Relaxed structures from a DFT study of N on Al's site in AlN (P63mc)

They can include metastable forms and reference structures, such as a clean host or a free molecule. Learned potentials proposed many of the starting structures, and made any amorphous part.

A periodic cell (Al79N81, charge -1, net moment 1 μB), relaxed in HSE06:
160
Lattice="-12.4285 0 0 6.2142 -5.3817 9.9579 -1.5536 13.4542 0" pbc="T T T"
Al -10.872 4.453 0.009
Al -9.316 7.141 0.002
Al -6.231 12.561 0
Al -9.276 1.747 0.072
Al -12.5 1.766 0.06
N -10.269 -0.167 0.451
N -10.823 -0.683 1.712
N -7.748 -0.874 1.901
N -4.663 -0.887 1.91
N -1.584 -0.865 1.883
N -6.211 1.801 1.896
N -3.119 1.805 1.899
N -0.026 1.828 1.942
N -10.878 4.491 1.911
N -7.758 4.502 1.898
N -4.662 4.49 1.895
N -1.56 4.493 1.894
N -9.321 7.174 1.905
N -6.213 7.182 1.89
N -3.107 7.181 1.896
N 0 7.176 1.893
N -10.88 9.88 1.892
N -7.769 9.87 1.896
N -4.662 9.874 1.89
N -1.54 9.879 1.878
N -9.292 1.861 1.961
Al -1.547 11.713 2.296
Al -10.857 11.691 2.41
Al -7.758 0.908 2.505
Al -4.665 0.9 2.493
Al -1.575 0.906 2.5
Al -10.868 1.026 2.541
Al -9.307 3.637 2.516
Al -6.214 3.593 2.486
Al -3.111 3.595 2.486
Al -0.013 3.621 2.509
Al -10.877 6.289 2.492
Al -7.76 6.292 2.492
Al -4.662 6.287 2.484
Al -1.556 6.288 2.482
Al -9.322 8.979 2.48
Al -6.214 8.975 2.481
Al -3.102 8.988 2.466
Al 0.001 8.979 2.466
Al -7.767 11.662 2.484
Al -4.664 11.663 2.481
N -9.337 -1.773 4.332
N 0.034 -1.757 4.271
N -6.212 -1.806 4.4
N -3.103 -1.803 4.391
N -7.764 0.899 4.402
N -4.661 0.893 4.393
N -1.559 0.903 4.396
N 1.553 0.922 4.408
N -9.321 3.608 4.408
N -6.219 3.583 4.377
N -3.102 3.586 4.38
N -0.004 3.603 4.404
N -7.765 6.283 4.386
N -4.66 6.279 4.378
N -1.553 6.281 4.376
N 1.552 6.286 4.389
N -9.315 8.978 4.388
N -6.212 8.961 4.387
N -3.107 8.986 4.37
N 0.003 8.973 4.368
Al -1.537 -0.904 4.941
Al -1.546 9.895 4.92
Al 1.552 9.877 4.947
Al -7.77 -0.903 4.964
Al -4.656 -0.904 4.983
Al 1.554 -0.886 4.96
Al -9.308 1.812 4.991
Al -6.21 1.795 4.986
Al -3.112 1.796 4.986
Al -0.013 1.809 4.991
Al -7.76 4.495 4.994
Al -4.661 4.479 4.966
Al -1.563 4.496 4.99
Al 1.553 4.499 4.997
Al -9.318 7.179 4.985
Al -6.212 7.167 4.997
Al -3.104 7.185 4.964
Al -0.005 7.182 4.975
Al -7.754 9.851 5
Al -4.667 9.854 4.989
N 0.001 -3.575 6.835
N -4.663 4.442 6.836
N -3.099 7.184 6.84
N -6.183 -3.627 6.926
N -3.132 -3.623 6.908
N 3.109 -3.583 6.855
N -7.764 -0.919 6.872
N -4.657 -0.917 6.886
N -1.551 -0.919 6.856
N 1.552 -0.9 6.86
N -6.212 1.773 6.879
N -3.107 1.779 6.879
N -0.005 1.791 6.884
N 3.109 1.786 6.882
N -7.762 4.467 6.873
N -1.563 4.485 6.886
N 1.551 4.483 6.889
N -6.21 7.137 6.886
N -9.326 7.176 6.869
N -0.007 7.176 6.868
Al -0.005 8.97 7.444
Al -6.207 -1.821 7.476
Al -3.105 -1.823 7.475
Al 0.001 -1.801 7.46
Al 3.104 -1.801 7.461
Al -7.766 0.883 7.463
Al -4.658 0.881 7.472
Al -1.557 0.88 7.461
Al 1.553 0.896 7.464
Al -6.211 3.579 7.465
Al -3.118 3.582 7.483
Al -0.008 3.592 7.477
Al 3.113 3.59 7.482
Al -4.642 6.237 7.482
Al -7.769 6.262 7.548
Al -1.57 6.286 7.486
Al 1.551 6.284 7.477
Al -6.204 8.871 7.537
Al -3.098 8.959 7.453
Al 3.101 8.955 7.471
N -1.536 -4.478 9.348
N -4.433 6.096 9.254
N 4.488 6.19 9.349
N 1.545 -4.478 9.351
N 4.623 -4.483 9.369
N -6.212 -1.836 9.38
N -3.107 -1.835 9.381
N 0.002 -1.802 9.361
N 3.101 -1.797 9.362
N -4.661 0.86 9.372
N -1.55 0.865 9.361
N 1.546 0.882 9.362
N 4.661 0.872 9.363
N -3.087 3.517 9.375
N 3.089 3.543 9.371
N -6.216 3.551 9.358
N -0.008 3.581 9.37
N -1.538 6.291 9.378
N 1.503 6.281 9.367
N -4.704 -4.565 9.566
Al 0.001 -3.596 9.95
Al -6.214 1.779 9.948
Al -0.006 1.79 9.948
Al -4.653 4.464 9.928
Al -1.572 4.493 9.944
Al 1.555 4.487 9.941
Al 4.658 4.496 9.918
Al -3.163 7.165 9.938
Al 3.089 7.15 9.923
Al 3.085 -3.591 9.954
Al -1.554 -0.916 9.957
Al 1.549 -0.901 9.954
Al 4.66 -0.912 9.953
Al 3.104 1.777 9.952

A periodic cell (Al79N81, charge -1, net moment 1 μB), relaxed in HSE06:
160
Lattice="-12.4285 0 0 6.2142 -5.3817 9.9579 -1.5536 13.4542 0" pbc="T T T"
Al -9.377 1.661 0.017
Al -12.505 1.759 0.039
Al -10.894 4.451 0.009
Al -9.319 7.148 0.006
Al -12.42 7.189 0.003
Al -4.638 9.888 0.003
Al -1.464 9.963 0.011
Al -9.335 12.503 0.001
Al -6.196 12.557 0.008
Al -3.11 12.63 0.038
N -7.752 -0.91 1.913
N -4.649 -0.9 1.908
N -1.556 -0.899 1.92
N -9.356 1.756 1.898
N -6.231 1.781 1.899
N -3.114 1.793 1.901
N -0.01 1.793 1.921
N -10.885 4.473 1.908
N -7.781 4.456 1.886
N -4.666 4.477 1.878
N -1.559 4.485 1.889
N -9.321 7.155 1.903
N -6.213 7.165 1.887
N -3.098 7.19 1.876
N 0.003 7.184 1.901
N -10.86 9.852 1.909
N -7.761 9.858 1.901
N -4.653 9.87 1.9
N -1.538 9.905 1.891
N -10.854 -0.911 2.52
Al -7.785 0.871 2.496
Al -4.67 0.893 2.49
Al -1.56 0.893 2.516
Al -9.333 3.561 2.484
Al -6.219 3.576 2.475
Al -3.112 3.587 2.482
Al -0.012 3.586 2.502
Al -10.879 6.272 2.488
Al -7.768 6.256 2.466
Al -4.648 6.274 2.455
Al -1.551 6.282 2.476
Al -9.318 8.957 2.482
Al -6.208 8.964 2.472
Al -3.091 8.983 2.475
Al 0.012 8.987 2.493
Al -10.85 11.642 2.535
Al -7.762 11.656 2.49
Al -4.659 11.659 2.507
Al -10.896 0.886 2.575
Al -1.554 11.674 2.572
N -4.642 6.261 4.344
N -6.197 -1.799 4.392
N -3.121 -1.801 4.405
N -7.773 0.895 4.403
N -4.664 0.893 4.395
N -1.56 0.891 4.414
N -9.313 3.594 4.39
N -6.214 3.582 4.377
N -3.104 3.581 4.38
N -0.013 3.598 4.401
N -7.761 6.265 4.367
N -1.551 6.275 4.375
N 1.551 6.271 4.387
N -9.314 8.945 4.381
N -6.211 8.962 4.373
N -3.112 8.956 4.376
N -0.006 8.966 4.395
N -9.23 -1.851 4.463
N -0.085 -1.842 4.474
N 1.547 0.991 4.478
Al 1.563 -0.907 4.741
Al -6.189 7.156 4.918
Al -7.746 -0.906 5.004
Al -4.663 -0.903 4.989
Al -1.578 -0.906 5.022
Al -9.315 1.81 5.015
Al -6.217 1.792 4.981
Al -3.114 1.794 4.989
Al -0.016 1.81 5.02
Al -7.759 4.482 4.969
Al -4.656 4.479 4.966
Al -1.562 4.49 4.985
Al 1.553 4.479 4.981
Al -9.317 7.164 4.956
Al -3.106 7.165 4.966
Al -0.002 7.171 4.978
Al -1.569 9.844 5.009
Al 1.564 9.842 4.995
Al -7.772 9.859 4.956
Al -4.659 9.854 4.972
N 1.547 -0.897 6.818
N -4.652 4.465 6.848
N -6.169 7.145 6.79
N -3.092 7.169 6.849
N -6.224 -3.604 6.858
N -3.128 -3.618 6.886
N -0.015 -3.614 6.903
N 3.093 -3.607 6.889
N -7.753 -0.893 6.904
N -4.668 -0.91 6.892
N -1.586 -0.909 6.917
N -6.21 1.798 6.884
N -3.113 1.786 6.887
N -0.021 1.799 6.913
N 3.126 1.816 6.913
N -7.752 4.507 6.884
N -1.554 4.482 6.886
N 1.561 4.485 6.885
N -9.311 7.176 6.855
N 0.008 7.165 6.88
Al 0.011 -1.795 7.428
Al 3.083 -1.786 7.42
Al 1.555 0.881 7.427
Al -7.717 6.323 7.376
Al -6.237 8.898 7.375
Al -6.218 -1.816 7.475
Al -3.128 -1.828 7.483
Al -7.757 0.9 7.479
Al -4.663 0.888 7.475
Al -1.567 0.887 7.486
Al -6.194 3.598 7.468
Al -3.11 3.586 7.483
Al 0.002 3.593 7.481
Al 3.126 3.613 7.479
Al -4.634 6.258 7.51
Al -1.557 6.277 7.482
Al 1.568 6.283 7.467
Al -3.119 8.938 7.477
Al -0.011 8.957 7.478
Al 3.089 8.969 7.461
N -4.837 -4.702 9.282
N 3.091 -1.781 9.345
N -4.502 6.181 9.31
N -7.664 6.529 9.281
N -1.582 -4.517 9.374
N 1.531 -4.488 9.377
N 4.593 -4.452 9.356
N -3.159 -1.894 9.384
N -6.225 -1.834 9.378
N -0.008 -1.808 9.351
N -4.665 0.87 9.377
N -1.559 0.857 9.383
N 1.568 0.914 9.351
N 4.673 0.904 9.375
N -3.079 3.536 9.378
N -6.195 3.605 9.368
N 0.025 3.59 9.379
N 3.17 3.669 9.378
N -1.502 6.274 9.377
N 1.595 6.299 9.372
Al -1.577 -0.952 9.942
Al 1.542 -0.89 9.93
Al 4.649 -0.9 9.943
Al 0.002 1.784 9.941
Al 3.127 1.829 9.935
Al -0.03 -3.603 9.95
Al 3.064 -3.563 9.95
Al -4.623 4.514 9.956
Al -1.549 4.481 9.954
N -7.028 7.64 9.956

A periodic cell (Al79N81, charge -2, net moment 2 μB), relaxed in HSE06:
160
Lattice="-12.4285 0 0 6.2142 -5.3817 9.9579 -1.5536 13.4542 0" pbc="T T T"
Al -12.453 7.124 0.003
Al -10.915 9.68 0.007
Al -7.787 9.876 0.004
N -10.996 12.267 0.028
Al -6.21 12.563 0.009
Al -9.187 12.731 0.154
N -4.647 -0.894 1.907
N -1.557 -0.895 1.905
N -9.296 1.802 1.913
N -6.196 1.808 1.898
N -3.1 1.793 1.898
N -0.002 1.806 1.909
N -10.871 4.483 1.902
N -7.754 4.491 1.889
N -4.653 4.488 1.891
N -1.557 4.487 1.899
N -9.321 7.172 1.892
N -6.208 7.178 1.886
N -3.111 7.165 1.897
N 0.001 7.168 1.904
N -1.551 9.848 1.903
N -10.866 9.859 1.873
N -7.767 9.873 1.901
N -4.656 9.87 1.895
N -7.676 -0.857 2.009
N -10.876 -0.889 2.443
Al -10.869 0.911 2.5
Al -7.754 0.934 2.541
Al -4.65 0.899 2.49
Al -1.535 0.89 2.484
Al -9.312 3.589 2.482
Al -6.208 3.594 2.477
Al -3.099 3.582 2.477
Al 0 3.585 2.486
Al -10.874 6.273 2.488
Al -7.764 6.279 2.473
Al -4.661 6.278 2.483
Al -1.557 6.276 2.487
Al -9.318 8.969 2.49
Al -6.207 8.975 2.474
Al -3.101 8.968 2.476
Al -0.003 8.976 2.493
Al -10.855 11.686 2.472
Al -7.725 11.658 2.54
Al -4.643 11.666 2.488
Al -1.554 11.656 2.492
N -9.234 -1.844 4.412
N -6.182 -1.801 4.419
N -3.114 -1.794 4.387
N -0.073 -1.843 4.427
N -7.762 0.91 4.426
N -4.656 0.894 4.394
N -1.549 0.896 4.395
N 1.56 0.993 4.434
N -9.312 3.609 4.384
N -6.217 3.578 4.369
N -3.099 3.58 4.377
N -0.009 3.609 4.395
N -7.771 6.277 4.361
N -4.669 6.269 4.391
N -1.558 6.281 4.389
N 1.55 6.279 4.386
N -9.312 8.953 4.376
N -6.212 8.974 4.363
N -3.113 8.953 4.376
N 0.007 8.964 4.392
Al 1.561 -0.898 4.695
Al -4.663 4.456 4.94
Al -7.747 -0.907 4.992
Al -4.647 -0.903 5.001
Al -1.561 -0.906 4.99
Al -9.317 1.82 5.002
Al -6.207 1.792 4.99
Al -3.099 1.785 4.975
Al 0 1.811 4.989
Al -7.762 4.492 4.975
Al -1.557 4.491 4.981
Al 1.558 4.487 4.981
Al -9.318 7.17 4.98
Al -6.238 7.19 4.955
Al -3.111 7.178 4.965
Al 0 7.174 4.985
Al -7.765 9.858 4.986
Al -4.658 9.865 4.972
Al -1.562 9.853 4.985
Al 1.571 9.856 4.992
N 1.561 -0.896 6.794
N -4.668 4.433 6.82
N -6.245 7.192 6.827
N -6.227 -3.594 6.86
N -3.092 -3.591 6.853
N 0.005 -3.607 6.882
N 3.107 -3.606 6.888
N -7.755 -0.9 6.888
N -4.654 -0.909 6.896
N -1.561 -0.895 6.888
N -6.208 1.776 6.882
N -3.108 1.784 6.877
N -0.011 1.808 6.89
N 3.12 1.806 6.895
N -7.758 4.475 6.856
N -1.565 4.492 6.888
N 1.555 4.487 6.883
N -9.33 7.177 6.859
N -3.13 7.173 6.87
N -0.016 7.165 6.887
Al -4.719 6.249 7.278
Al 0.026 -1.783 7.409
Al 3.091 -1.789 7.42
Al 1.557 0.877 7.415
Al -6.212 -1.817 7.488
Al -3.102 -1.814 7.49
Al -7.77 0.886 7.469
Al -4.659 0.881 7.476
Al -1.551 0.892 7.467
Al -6.23 3.571 7.46
Al -3.115 3.577 7.456
Al 0 3.597 7.474
Al 3.118 3.599 7.487
Al -7.768 6.28 7.532
Al -1.581 6.288 7.483
Al 1.563 6.285 7.482
Al -6.217 8.972 7.518
Al -3.113 8.976 7.471
Al 0.002 8.964 7.473
Al 3.116 8.959 7.478
N -4.801 5.958 9.116
N -4.649 -4.26 9.301
N 0.022 -1.769 9.338
N 3.098 -1.799 9.349
N 1.547 0.892 9.342
N 4.495 6.166 9.32
N 1.556 -4.481 9.376
N 4.659 -4.486 9.372
N -1.504 -4.415 9.366
N -6.239 -1.771 9.381
N -3.072 -1.76 9.382
N -4.661 0.881 9.375
N -1.54 0.903 9.366
N 4.64 0.876 9.37
N -6.256 3.503 9.358
N -3.1 3.547 9.359
N 3.082 3.549 9.378
N -0.012 3.607 9.374
N -1.594 6.304 9.392
N 1.513 6.288 9.373
Al 3.123 -3.593 9.947
Al 0.032 -3.537 9.948
Al -1.531 -0.891 9.942
Al 1.563 -0.889 9.934
Al 4.646 -0.91 9.949
Al 0.009 1.803 9.937
Al 3.094 1.78 9.945
Al 1.563 4.499 9.95
Al 4.644 4.501 9.949
Al 3.144 7.155 9.95
Al -6.182 -3.609 9.95
Al -3.127 -3.591 9.956
Al -4.659 -0.927 9.952
Al -3.098 1.759 9.954

A periodic cell (Al79N81, charge -3, net moment 1 μB), relaxed in HSE06:
160
Lattice="-12.4285 0 0 6.2142 -5.3817 9.9579 -1.5536 13.4542 0" pbc="T T T"
Al -12.4 1.793 0.004
Al -12.415 7.159 0.002
Al -9.319 7.166 0.003
Al -10.909 9.92 0.003
Al -4.647 9.886 0.002
Al -6.226 12.571 0.009
Al -3.189 12.633 0.007
Al -1.481 9.812 0.066
N -13.361 11.577 0.368
N -7.741 -0.893 1.907
N -4.655 -0.891 1.909
N -1.592 -0.868 1.889
N -9.3 1.817 1.907
N -6.212 1.794 1.894
N -3.112 1.809 1.897
N -0.007 1.81 1.918
N -10.872 4.479 1.905
N -7.754 4.493 1.894
N -4.665 4.483 1.878
N -1.563 4.491 1.897
N -9.319 7.163 1.906
N -6.213 7.18 1.886
N -3.126 7.154 1.893
N 0.01 7.155 1.905
N -10.882 9.852 1.916
N -7.772 9.868 1.901
N -4.664 9.87 1.902
N -1.578 9.746 1.974
Al -1.473 11.679 2.267
Al -10.858 0.942 2.525
Al -7.775 0.891 2.486
Al -4.658 0.9 2.485
Al -1.548 0.902 2.495
Al -9.309 3.591 2.482
Al -6.211 3.582 2.473
Al -3.111 3.594 2.482
Al -0.007 3.593 2.492
Al -10.872 6.268 2.492
Al -7.76 6.282 2.483
Al -4.67 6.27 2.478
Al -1.559 6.283 2.483
Al -3.129 8.945 2.514
Al -9.329 8.968 2.482
Al -6.218 8.976 2.48
Al 0.003 8.955 2.52
Al -10.834 11.653 2.526
Al -7.761 11.666 2.491
Al -4.65 11.666 2.5
N -10.798 -0.848 2.576
N -6.19 -1.794 4.392
N -3.118 -1.793 4.393
N -0.075 -1.838 4.377
N -7.765 0.898 4.397
N -4.656 0.898 4.39
N -1.557 0.908 4.399
N -9.308 3.613 4.385
N -6.208 3.58 4.37
N -3.108 3.592 4.382
N -0.015 3.619 4.399
N -7.756 6.28 4.382
N -4.665 6.269 4.371
N -1.56 6.282 4.382
N 1.553 6.275 4.392
N -9.309 8.948 4.382
N -3.135 8.947 4.4
N -6.214 8.969 4.374
N 0.01 8.955 4.415
N -9.214 -1.858 4.456
N 1.553 1.029 4.458
Al 1.554 -0.894 4.613
Al -7.743 -0.904 5.003
Al -4.652 -0.9 4.988
Al -1.543 -0.911 4.968
Al -9.31 1.82 5.001
Al -6.212 1.789 4.974
Al -3.106 1.798 4.985
Al -0.01 1.822 5
Al -7.754 4.486 4.964
Al -4.664 4.484 4.975
Al -1.565 4.498 4.989
Al 1.557 4.483 4.984
Al -9.317 7.17 4.972
Al -6.202 7.185 4.983
Al -3.117 7.172 4.983
Al -0.005 7.172 4.989
Al 1.572 9.845 5.003
Al -7.766 9.863 4.978
Al -4.665 9.867 4.987
Al -1.57 9.873 4.956
N 1.556 -0.889 6.805
N -7.752 4.474 6.848
N -4.666 4.473 6.849
N -6.222 -3.591 6.861
N -3.102 -3.588 6.867
N 0 -3.597 6.873
N 3.108 -3.606 6.897
N -7.747 -0.889 6.898
N -4.657 -0.903 6.889
N -1.564 -0.887 6.879
N -6.206 1.784 6.87
N -3.112 1.801 6.883
N -0.017 1.815 6.898
N 3.129 1.813 6.899
N -1.564 4.492 6.89
N 1.561 4.486 6.887
N -9.325 7.173 6.862
N -6.201 7.179 6.861
N -3.099 7.184 6.854
N -0.005 7.167 6.882
Al 0.023 -1.78 7.401
Al 3.086 -1.778 7.408
Al 1.555 0.88 7.407
Al -7.744 6.282 7.418
Al -6.208 -1.811 7.491
Al -3.101 -1.808 7.484
Al -7.76 0.899 7.477
Al -4.657 0.889 7.474
Al -1.559 0.898 7.469
Al -6.203 3.582 7.459
Al -3.126 3.602 7.498
Al -0.004 3.601 7.482
Al 3.128 3.603 7.49
Al -4.653 6.282 7.519
Al -1.574 6.29 7.492
Al 1.552 6.285 7.474
Al -6.212 8.963 7.541
Al -3.112 8.968 7.467
Al -0.007 8.969 7.466
Al 3.117 8.971 7.476
N 4.408 6.282 9.244
N -4.67 -4.289 9.33
N 0.007 -1.788 9.34
N 3.096 -1.771 9.342
N 1.55 0.906 9.34
N -6.198 3.535 9.34
N -4.453 6.173 9.291
N -1.546 -4.476 9.366
N 1.551 -4.472 9.371
N 4.638 -4.433 9.37
N -6.239 -1.76 9.384
N -3.078 -1.767 9.379
N -4.653 0.879 9.372
N -1.544 0.901 9.37
N 4.658 0.906 9.377
N -3.104 3.552 9.388
N 0.004 3.605 9.378
N 3.121 3.59 9.386
N -1.521 6.292 9.38
N 1.515 6.295 9.365
Al -3.136 -3.608 9.95
Al -0.011 -3.581 9.941
Al 3.096 -3.553 9.945
Al -1.538 -0.894 9.943
Al 1.548 -0.886 9.922
Al 4.647 -0.889 9.948
Al 0.005 1.805 9.937
Al 3.099 1.797 9.948
Al -3.132 7.165 9.95
Al -4.656 -0.921 9.954
Al -1.575 4.5 9.953

A periodic cell (Al79N81, charge -3, net moment 1 μB), relaxed in HSE06:
160
Lattice="-12.4285 0 0 6.2142 -5.3817 9.9579 -1.5536 13.4542 0" pbc="T T T"
Al -6.229 1.807 0.011
Al -3.192 1.87 0.01
Al -1.528 4.483 0.007
Al -1.544 9.849 0.004
Al -10.876 9.856 0.005
Al -12.466 12.611 0.005
Al -6.203 12.577 0.005
Al -3.038 12.502 0.069
N -0.936 0.813 0.37
N -10.885 -0.911 1.918
N -7.775 -0.896 1.904
N -4.667 -0.894 1.904
N -9.298 1.797 1.909
N -6.212 1.799 1.911
N -3.149 1.822 1.891
N -10.857 4.507 1.909
N -7.769 4.484 1.897
N -4.668 4.499 1.9
N -1.564 4.501 1.921
N -9.31 7.184 1.896
N -6.222 7.173 1.881
N -3.119 7.181 1.9
N 0 7.17 1.908
N -4.682 9.844 1.895
N -1.547 9.846 1.907
N -10.875 9.853 1.908
N -7.77 9.87 1.888
N -1.581 -1.018 1.977
Al -1.477 0.915 2.27
Al -10.837 0.889 2.528
Al -7.764 0.902 2.494
Al -4.653 0.903 2.502
Al -9.332 3.581 2.489
Al -6.215 3.59 2.487
Al -3.105 3.592 2.498
Al 0.013 3.632 2.527
Al -10.866 6.282 2.484
Al -7.768 6.272 2.476
Al -4.668 6.285 2.485
Al -1.564 6.283 2.494
Al -9.316 8.972 2.486
Al -6.226 8.96 2.48
Al -3.116 8.973 2.486
Al 0 8.958 2.495
Al -4.685 11.635 2.517
Al -1.554 11.645 2.522
Al -10.886 11.658 2.484
Al -7.774 11.666 2.482
N 0.073 1.843 2.579
N -9.312 -1.816 4.384
N -6.218 -1.795 4.376
N -3.138 -1.817 4.402
N 0.007 -1.808 4.417
N -7.747 0.897 4.395
N -4.675 0.897 4.395
N -1.632 0.852 4.379
N -9.322 3.588 4.399
N -6.213 3.589 4.392
N -3.114 3.598 4.401
N -7.765 6.271 4.372
N -4.665 6.282 4.385
N -1.572 6.309 4.401
N 1.564 6.303 4.387
N -9.313 8.97 4.385
N -6.222 8.96 4.373
N -3.116 8.973 4.385
N -0.004 8.965 4.394
N 1.658 0.832 4.459
N -0.004 3.72 4.46
Al -0.003 1.796 4.615
Al -7.769 -0.901 4.981
Al -4.668 -0.897 4.989
Al -1.573 -0.891 4.958
Al 1.569 -0.919 5.006
Al -9.299 1.786 5.005
Al -6.209 1.79 4.99
Al -3.1 1.779 4.97
Al -7.769 4.48 4.977
Al -4.663 4.489 4.987
Al -1.567 4.512 5.002
Al 1.562 4.511 5.003
Al -9.311 7.176 4.966
Al -6.22 7.174 4.978
Al -3.122 7.189 4.992
Al 0.001 7.174 4.986
Al -7.759 9.875 4.985
Al -4.674 9.862 4.985
Al -1.562 9.862 4.991
Al 1.554 9.861 4.974
N 0 1.802 6.807
N -6.204 -3.585 6.864
N -3.103 -3.58 6.856
N -0.009 -3.596 6.884
N 3.1 -3.591 6.865
N -7.779 -0.901 6.864
N -4.659 -0.897 6.869
N -1.557 -0.907 6.876
N 1.551 -0.915 6.9
N -6.214 1.787 6.891
N -3.121 1.803 6.881
N 3.125 1.802 6.901
N -7.763 4.474 6.873
N -4.669 4.491 6.886
N -1.574 4.505 6.9
N 1.572 4.503 6.901
N -9.309 7.165 6.85
N -6.223 7.164 6.852
N -3.121 7.182 6.893
N 0.004 7.176 6.89
Al -1.533 0.91 7.404
Al 1.529 0.912 7.41
Al -0.002 3.57 7.409
Al 3.127 8.972 7.421
Al -6.216 -1.801 7.544
Al -3.115 -1.796 7.469
Al -0.01 -1.795 7.468
Al 3.114 -1.793 7.479
Al -7.765 0.879 7.494
Al -4.658 0.882 7.486
Al -6.214 3.579 7.476
Al -3.115 3.588 7.472
Al 3.112 3.589 7.48
Al -7.76 6.273 7.462
Al -4.683 6.292 7.5
Al -1.561 6.291 7.485
Al 1.571 6.293 7.492
Al -6.209 8.972 7.522
Al -3.13 8.98 7.495
Al -0.004 8.976 7.476
N 4.405 -4.481 9.246
N -4.456 -4.591 9.294
N -6.227 -1.599 9.333
N -1.55 0.902 9.342
N 1.539 0.919 9.344
N -0.007 3.596 9.343
N -7.754 6.226 9.342
N -1.524 -4.472 9.383
N 1.512 -4.469 9.368
N -3.103 -1.786 9.369
N -0.006 -1.782 9.374
N 3.082 -1.742 9.372
N -4.635 0.923 9.381
N 4.633 0.93 9.386
N -6.21 3.569 9.375
N -3.101 3.592 9.373
N 3.101 3.596 9.379
N -4.661 6.242 9.391
N -1.553 6.295 9.38
N 1.564 6.28 9.389
Al -1.568 -0.89 9.943
Al 1.539 -0.863 9.948
Al -3.094 1.796 9.945
Al -0.009 1.804 9.925
Al -1.552 4.496 9.94
Al -3.135 -3.598 9.952
Al -4.693 -0.917 9.952
Al -6.212 1.769 9.957
Al 3.09 1.802 9.95
Al 1.542 4.488 9.951
Al -3.132 7.19 9.955
